Relaxed crystal structures

Sr3GeO5 (I4cm), relaxed in r2SCANh:
{"group": "I4cm", "cell": {"a": 6.866, "c": 11.239}, "sites": [["Sr", "4a", 0, 0, 0], ["Sr", "8c", 0.1805, 0.6805, 0.2416], ["Ge", "4b", 0.5, 0, 0.4904], ["O", "4a", 0, 0, 0.2313], ["O", "8c", 0.1403, 0.6403, 0.5872], ["O", "8c", 0.1404, 0.6404, 0.8934]]}

Sr24TiGe7O40 (Imm2), relaxed in r2SCANh:
{"group": "Imm2", "cell": {"a": 9.712, "b": 9.712, "c": 22.543}, "sites": [["Sr", "4c", 0.1811, 0, 0], ["Sr", "4c", 0.1807, 0, 0.4995], ["Sr", "4c", 0.3194, 0, 0.2493], ["Sr", "4c", 0.3207, 0, 0.7486], ["Sr", "4d", 0, 0.1805, 0.2492], ["Sr", "4d", 0, 0.181, 0.7488], ["Sr", "4d", 0, 0.3193, 0.4994], ["Sr", "4d", 0, 0.3209, 0.0003], ["Sr", "8e", 0.249, 0.2491, 0.3695], ["Sr", "8e", 0.2498, 0.2501, 0.62], ["Ti", "2a", 0, 0, 0.875], ["Ge", "2a", 0, 0, 0.1252], ["Ge", "2a", 0, 0, 0.375], ["Ge", "2a", 0, 0, 0.6249], ["Ge", "2b", 0, 0.5, 0.1251], ["Ge", "2b", 0, 0.5, 0.3751], ["Ge", "2b", 0, 0.5, 0.625], ["Ge", "2b", 0, 0.5, 0.875], ["O", "4c", 0.1403, 0, 0.1735], ["O", "4c", 0.1402, 0, 0.3266], ["O", "4c", 0.1402, 0, 0.6734], ["O", "4c", 0.1452, 0, 0.8259], ["O", "4c", 0.3594, 0, 0.4233], ["O", "4c", 0.3597, 0, 0.0768], ["O", "4c", 0.3595, 0, 0.5768], ["O", "4c", 0.3598, 0, 0.9237], ["O", "4d", 0, 0.1402, 0.0768], ["O", "4d", 0, 0.1404, 0.4234], ["O", "4d", 0, 0.1403, 0.5767], ["O", "4d", 0, 0.1451, 0.9242], ["O", "4d", 0, 0.3595, 0.1733], ["O", "4d", 0, 0.3595, 0.3267], ["O", "4d", 0, 0.3597, 0.6734], ["O", "4d", 0, 0.3599, 0.8264], ["O", "8e", 0.2499, 0.2496, 0.2544], ["O", "8e", 0.2497, 0.2499, 0.5054]]}

Sr24Ge7O36(CO4) (I-4m2), relaxed in r2SCANh:
{"group": "I-4m2", "cell": {"a": 9.71, "c": 22.125}, "sites": [["Sr", "8g", 0.2505, 0.2505, 0], ["Sr", "8h", 0.2574, 0.7574, 0.25], ["Sr", "8i", 0.1797, 0, 0.6257], ["Sr", "8i", 0.1831, 0, 0.1273], ["Sr", "8i", 0.3201, 0, 0.8739], ["Sr", "8i", 0.3232, 0, 0.3714], ["Ge", "2a", 0, 0, 0], ["Ge", "2b", 0, 0, 0.5], ["Ge", "2c", 0, 0.5, 0.25], ["Ge", "4e", 0, 0, 0.2497], ["Ge", "4f", 0, 0.5, 0.5005], ["C", "2d", 0, 0.5, 0.75], ["O", "8i", 0.1403, 0, 0.2981], ["O", "8i", 0.1396, 0, 0.7993], ["O", "8i", 0.1404, 0, 0.9509], ["O", "8i", 0.141, 0, 0.4509], ["O", "8i", 0.3594, 0, 0.0494], ["O", "8i", 0.3593, 0, 0.5485], ["O", "8i", 0.3599, 0, 0.7009], ["O", "8i", 0.3829, 0, 0.2118], ["O", "16j", 0.2468, 0.2516, 0.8727]]}

Sr24SnGe7O40 (Imm2), relaxed in r2SCANh:
{"group": "Imm2", "cell": {"a": 9.707, "b": 9.709, "c": 22.75}, "sites": [["Sr", "4c", 0.1812, 0, 0], ["Sr", "4c", 0.1821, 0, 0.4986], ["Sr", "4c", 0.3194, 0, 0.251], ["Sr", "4c", 0.322, 0, 0.7528], ["Sr", "4d", 0, 0.1804, 0.2515], ["Sr", "4d", 0, 0.1817, 0.7521], ["Sr", "4d", 0, 0.3185, 0.0002], ["Sr", "4d", 0, 0.3222, 0.4979], ["Sr", "8e", 0.2455, 0.2462, 0.1325], ["Sr", "8e", 0.2491, 0.2501, 0.8806], ["Sn", "2a", 0, 0, 0.6245], ["Ge", "2a", 0, 0, 0.1248], ["Ge", "2a", 0, 0, 0.3742], ["Ge", "2a", 0, 0, 0.875], ["Ge", "2b", 0, 0.5, 0.125], ["Ge", "2b", 0, 0.5, 0.3746], ["Ge", "2b", 0, 0.5, 0.6243], ["Ge", "2b", 0, 0.5, 0.8746], ["O", "4c", 0.1402, 0, 0.1729], ["O", "4c", 0.1402, 0, 0.326], ["O", "4c", 0.1402, 0, 0.8269], ["O", "4c", 0.1507, 0, 0.6789], ["O", "4c", 0.3588, 0, 0.0766], ["O", "4c", 0.359, 0, 0.5768], ["O", "4c", 0.3598, 0, 0.4225], ["O", "4c", 0.3596, 0, 0.9225], ["O", "4d", 0, 0.1404, 0.422], ["O", "4d", 0, 0.1403, 0.9229], ["O", "4d", 0, 0.1407, 0.0769], ["O", "4d", 0, 0.1505, 0.57], ["O", "4d", 0, 0.3592, 0.173], ["O", "4d", 0, 0.3592, 0.6727], ["O", "4d", 0, 0.3598, 0.3265], ["O", "4d", 0, 0.36, 0.8265], ["O", "8e", 0.2482, 0.2492, 0.9918], ["O", "8e", 0.2491, 0.2478, 0.2452]]}

Sr24HfGe7O40 (Imm2), relaxed in r2SCANh:
{"group": "Imm2", "cell": {"a": 9.715, "b": 9.718, "c": 22.743}, "sites": [["Sr", "4c", 0.1815, 0, 0], ["Sr", "4c", 0.1828, 0, 0.4982], ["Sr", "4c", 0.3193, 0, 0.2511], ["Sr", "4c", 0.3221, 0, 0.7527], ["Sr", "4d", 0, 0.1806, 0.2515], ["Sr", "4d", 0, 0.1825, 0.7525], ["Sr", "4d", 0, 0.3184, 0.0002], ["Sr", "4d", 0, 0.3224, 0.4979], ["Sr", "8e", 0.2449, 0.2456, 0.1325], ["Sr", "8e", 0.2494, 0.2498, 0.8804], ["Hf", "2a", 0, 0, 0.6245], ["Ge", "2a", 0, 0, 0.1248], ["Ge", "2a", 0, 0, 0.3743], ["Ge", "2a", 0, 0, 0.875], ["Ge", "2b", 0, 0.5, 0.1246], ["Ge", "2b", 0, 0.5, 0.3746], ["Ge", "2b", 0, 0.5, 0.6246], ["Ge", "2b", 0, 0.5, 0.8746], ["O", "4c", 0.14, 0, 0.173], ["O", "4c", 0.1401, 0, 0.3261], ["O", "4c", 0.1399, 0, 0.8267], ["O", "4c", 0.1537, 0, 0.6771], ["O", "4c", 0.3588, 0, 0.0769], ["O", "4c", 0.3594, 0, 0.9223], ["O", "4c", 0.3599, 0, 0.4225], ["O", "4c", 0.3597, 0, 0.5761], ["O", "4d", 0, 0.1405, 0.0769], ["O", "4d", 0, 0.1401, 0.4222], ["O", "4d", 0, 0.1402, 0.9228], ["O", "4d", 0, 0.153, 0.5718], ["O", "4d", 0, 0.3592, 0.1727], ["O", "4d", 0, 0.3596, 0.3266], ["O", "4d", 0, 0.3598, 0.6733], ["O", "4d", 0, 0.3601, 0.8265], ["O", "8e", 0.2482, 0.2493, 0.9918], ["O", "8e", 0.2491, 0.2479, 0.2455]]}

Sr24ZrGe7O40 (Imm2), relaxed in r2SCANh:
{"group": "Imm2", "cell": {"a": 9.714, "b": 9.716, "c": 22.772}, "sites": [["Sr", "4c", 0.1816, 0, 0], ["Sr", "4c", 0.1827, 0, 0.4981], ["Sr", "4c", 0.3193, 0, 0.2512], ["Sr", "4c", 0.3223, 0, 0.753], ["Sr", "4d", 0, 0.1806, 0.2517], ["Sr", "4d", 0, 0.1823, 0.7526], ["Sr", "4d", 0, 0.3183, 0.0002], ["Sr", "4d", 0, 0.3226, 0.4977], ["Sr", "8e", 0.2444, 0.2453, 0.1328], ["Sr", "8e", 0.2493, 0.2498, 0.8805], ["Zr", "2a", 0, 0, 0.6244], ["Ge", "2a", 0, 0, 0.1248], ["Ge", "2a", 0, 0, 0.3742], ["Ge", "2a", 0, 0, 0.875], ["Ge", "2b", 0, 0.5, 0.1247], ["Ge", "2b", 0, 0.5, 0.3746], ["Ge", "2b", 0, 0.5, 0.6246], ["Ge", "2b", 0, 0.5, 0.8747], ["O", "4c", 0.14, 0, 0.1731], ["O", "4c", 0.14, 0, 0.3261], ["O", "4c", 0.1399, 0, 0.8268], ["O", "4c", 0.154, 0, 0.6778], ["O", "4c", 0.3587, 0, 0.0769], ["O", "4c", 0.3594, 0, 0.9223], ["O", "4c", 0.3599, 0, 0.4224], ["O", "4c", 0.3595, 0, 0.5763], ["O", "4d", 0, 0.1401, 0.4221], ["O", "4d", 0, 0.1402, 0.9228], ["O", "4d", 0, 0.1405, 0.077], ["O", "4d", 0, 0.1532, 0.571], ["O", "4d", 0, 0.3591, 0.1728], ["O", "4d", 0, 0.3596, 0.3267], ["O", "4d", 0, 0.3596, 0.6732], ["O", "4d", 0, 0.3601, 0.8265], ["O", "8e", 0.248, 0.2492, 0.9915], ["O", "8e", 0.2491, 0.2477, 0.2455]]}

Sr24Ge7SiO40 (Imm2), relaxed in r2SCANh:
{"group": "Imm2", "cell": {"a": 9.709, "b": 9.71, "c": 22.348}, "sites": [["Sr", "4c", 0.1802, 0, 0], ["Sr", "4c", 0.182, 0, 0.4988], ["Sr", "4c", 0.3195, 0, 0.7506], ["Sr", "4c", 0.3203, 0, 0.251], ["Sr", "4d", 0, 0.1804, 0.2504], ["Sr", "4d", 0, 0.182, 0.7514], ["Sr", "4d", 0, 0.3197, 0.4998], ["Sr", "4d", 0, 0.3204, 0.9993], ["Sr", "8e", 0.2479, 0.2522, 0.8724], ["Sr", "8e", 0.2498, 0.2496, 0.6218], ["Ge", "2a", 0, 0, 0.1257], ["Ge", "2a", 0, 0, 0.3755], ["Ge", "2a", 0, 0, 0.6256], ["Ge", "2a", 0, 0, 0.8757], ["Ge", "2b", 0, 0.5, 0.1254], ["Ge", "2b", 0, 0.5, 0.3756], ["Ge", "2b", 0, 0.5, 0.6258], ["Si", "2b", 0, 0.5, 0.8756], ["O", "4c", 0.1403, 0, 0.3271], ["O", "4c", 0.1402, 0, 0.8271], ["O", "4c", 0.1406, 0, 0.1743], ["O", "4c", 0.1406, 0, 0.6742], ["O", "4c", 0.3596, 0, 0.0771], ["O", "4c", 0.3597, 0, 0.5767], ["O", "4c", 0.3597, 0, 0.9244], ["O", "4c", 0.3669, 0, 0.4204], ["O", "4d", 0, 0.1402, 0.4242], ["O", "4d", 0, 0.1405, 0.577], ["O", "4d", 0, 0.1403, 0.9242], ["O", "4d", 0, 0.1405, 0.077], ["O", "4d", 0, 0.3594, 0.174], ["O", "4d", 0, 0.3597, 0.327], ["O", "4d", 0, 0.3595, 0.6745], ["O", "4d", 0, 0.367, 0.8309], ["O", "8e", 0.2495, 0.251, 0.0031], ["O", "8e", 0.2489, 0.2506, 0.755]]}
